Relaxed point defects in ScZr2V3N3 (Pmmn)

Each is one defect in a periodic cell, named by the atoms that it adds and removes. Nearby atoms may have rearranged, and its site needn't be the most stable one. Unless it was free, the lattice is the bulk crystal's, which may come from another functional.

One interstitial H atom (HN18Sc6V18Zr12), relaxed in r2SCAN with the lattice free:
55
Lattice="9.6597 0 -0.0003 6.44 0 -7.3115 -6.44 9.6896 7.3114" pbc="T T T"
N 12.061 0.81 -6.25
N 5.619 0.808 -6.243
N 8.842 0.812 -6.247
V 5.62 0.809 -4.247
V 8.835 0.824 -4.248
V 12.069 0.824 -4.249
V 5.62 4.032 -4.247
V 8.835 4.017 -4.248
V 12.069 4.018 -4.249
V 4.017 2.421 -3.165
V 7.225 2.421 -3.165
V 10.451 2.421 -3.156
Zr 2.405 0.812 -1.196
Zr 5.622 0.804 -1.203
Zr 8.837 0.811 -1.196
Zr 2.405 4.029 -1.196
Zr 5.622 4.037 -1.203
Zr 8.837 4.03 -1.196
N 10.451 5.644 -1.155
N 4.01 5.654 -1.16
N 7.233 5.654 -1.161
Sc 2.399 7.265 -1.168
Sc 5.622 7.265 -1.167
Sc 8.84 7.265 -1.169
N 4.015 2.421 -1.134
N 7.227 2.421 -1.134
N 10.45 2.421 -1.125
N -0.819 7.265 1.033
N 2.4 7.265 1.036
N 5.622 7.265 1.038
Sc 0.791 2.421 1.073
Sc 4.014 2.421 1.068
Sc 7.23 2.421 1.07
N -0.821 4.033 1.068
N 2.402 4.029 1.065
N 5.621 4.031 1.061
Zr 4.012 5.647 1.099
Zr 0.791 5.651 1.107
Zr 7.23 5.652 1.107
Zr 0.791 8.88 1.107
Zr 4.012 8.883 1.099
Zr 7.23 8.879 1.107
V -0.818 7.265 3.069
V 2.392 7.265 3.067
V 5.631 7.265 3.067
H 4.011 7.265 3.911
V 0.793 5.658 4.149
V 0.793 8.872 4.149
V 4.01 5.555 4.156
V -2.431 5.658 4.15
V -2.431 8.872 4.15
V 4.01 8.976 4.156
N -2.43 8.877 6.151
N 0.793 8.877 6.151
N 4.011 8.887 6.157
